Relaxed crystal structures

Lu(OH)2Cl (P21/m), relaxed in r2SCAN+D4:
{"group": "P2_1/m", "cell": {"a": 6.155, "b": 3.496, "c": 6.536, "beta": 104.65}, "sites": [["Lu", "2e", 0.2212, 0.25, 0.3937], ["O", "2e", 0.0425, 0.25, 0.6596], ["O", "2e", 0.6055, 0.25, 0.4071], ["H", "2e", 0.1299, 0.25, 0.8052], ["H", "2e", 0.6268, 0.25, 0.2654], ["Cl", "2e", 0.7263, 0.25, 0.9222]]}

Lu(OH)3 (Cc), relaxed in r2SCAN+D4:
{"group": "Cc", "cell": {"a": 9.058, "b": 5.618, "c": 5.749, "beta": 117}, "sites": [["Lu", "4a", 0, 0.2418, 0], ["O", "4a", 0.0738, 0.113, 0.6976], ["O", "4a", 0.2453, 0.389, 0.2592], ["O", "4a", 0.4212, 0.0855, 0.7758], ["H", "4a", 0.0246, 0.2266, 0.5514], ["H", "4a", 0.2347, 0.4641, 0.8376], ["H", "4a", 0.3058, 0.1102, 0.7372]]}

Lu(OH)3 (Cc), relaxed in r2SCAN:
{"group": "Cc", "cell": {"a": 9.177, "b": 5.657, "c": 5.761, "beta": 117.58}, "sites": [["Lu", "4a", 0, 0.2418, 0], ["O", "4a", 0.07, 0.1105, 0.6985], ["O", "4a", 0.2447, 0.387, 0.2624], ["O", "4a", 0.4232, 0.0845, 0.7757], ["H", "4a", 0.0245, 0.2253, 0.5535], ["H", "4a", 0.2354, 0.478, 0.8575], ["H", "4a", 0.3095, 0.1123, 0.737]]}

Lu(OH)3 (P63/m), relaxed in r2SCAN:
{"group": "P6_3/m", "cell": {"a": 6.21, "c": 3.437}, "sites": [["Lu", "2c", "1/3", "2/3", 0.25], ["O", "6h", 0.3977, 0.0861, 0.25], ["H", "6h", 0.277, 0.1401, 0.25]]}

Lu(OH)3 (Pm), relaxed in r2SCAN+D4:
{"group": "Pm", "cell": {"a": 4.346, "b": 3.413, "c": 5.056, "beta": 114.47}, "sites": [["Lu", "1a", 0, 0, 0], ["O", "1b", 0.1545, 0.5, 0.3223], ["O", "1b", 0.8533, 0.5, 0.6882], ["O", "1a", 0.5398, 0, 0.0794], ["H", "1b", 0.3957, 0.5, 0.451], ["H", "1b", 0.9629, 0.5, 0.5497], ["H", "1a", 0.6428, 0, 0.2895]]}

Lu(OH)3 (P1), relaxed in r2SCAN+D4:
{"group": "P1", "cell": {"a": 3.448, "b": 4.363, "c": 5.059, "alpha": 64.63, "beta": 88.77, "gamma": 89.01}, "sites": [["Lu", "1a", 0, 0, 0], ["O", "1a", 0.0695, 0.4698, 0.0572], ["O", "1a", 0.5017, 0.8444, 0.3187], ["O", "1a", 0.5153, 0.1476, 0.6922], ["H", "1a", 0.2782, 0.3978, 0.1961], ["H", "1a", 0.5099, 0.6069, 0.4633], ["H", "1a", 0.5236, 0.0376, 0.5573]]}

Lu(OH)3 (P1), relaxed in r2SCAN+D4:
{"group": "P1", "cell": {"a": 6.89, "b": 4.366, "c": 5.024, "alpha": 64.98, "beta": 89.02, "gamma": 89.88}, "sites": [["Lu", "1a", 0, 0, 0], ["Lu", "1a", 0.5018, -0.0119, 0.0089], ["O", "1a", 0.0473, 0.4988, 0.9979], ["O", "1a", 0.4739, 0.4482, 0.0889], ["O", "1a", 0.2445, 0.8386, 0.3236], ["O", "1a", 0.7519, 0.8395, 0.3169], ["O", "1a", 0.2649, 0.1438, 0.6879], ["O", "1a", 0.7501, 0.1451, 0.6961], ["H", "1a", 0.1882, 0.493, 1.0136], ["H", "1a", 0.4383, 0.3486, 0.2964], ["H", "1a", 0.2372, 0.5995, 0.4612], ["H", "1a", 0.7561, 0.6017, 0.4587], ["H", "1a", 0.2481, 0.0261, 0.5586], ["H", "1a", 0.7547, 0.0574, 0.5446]]}
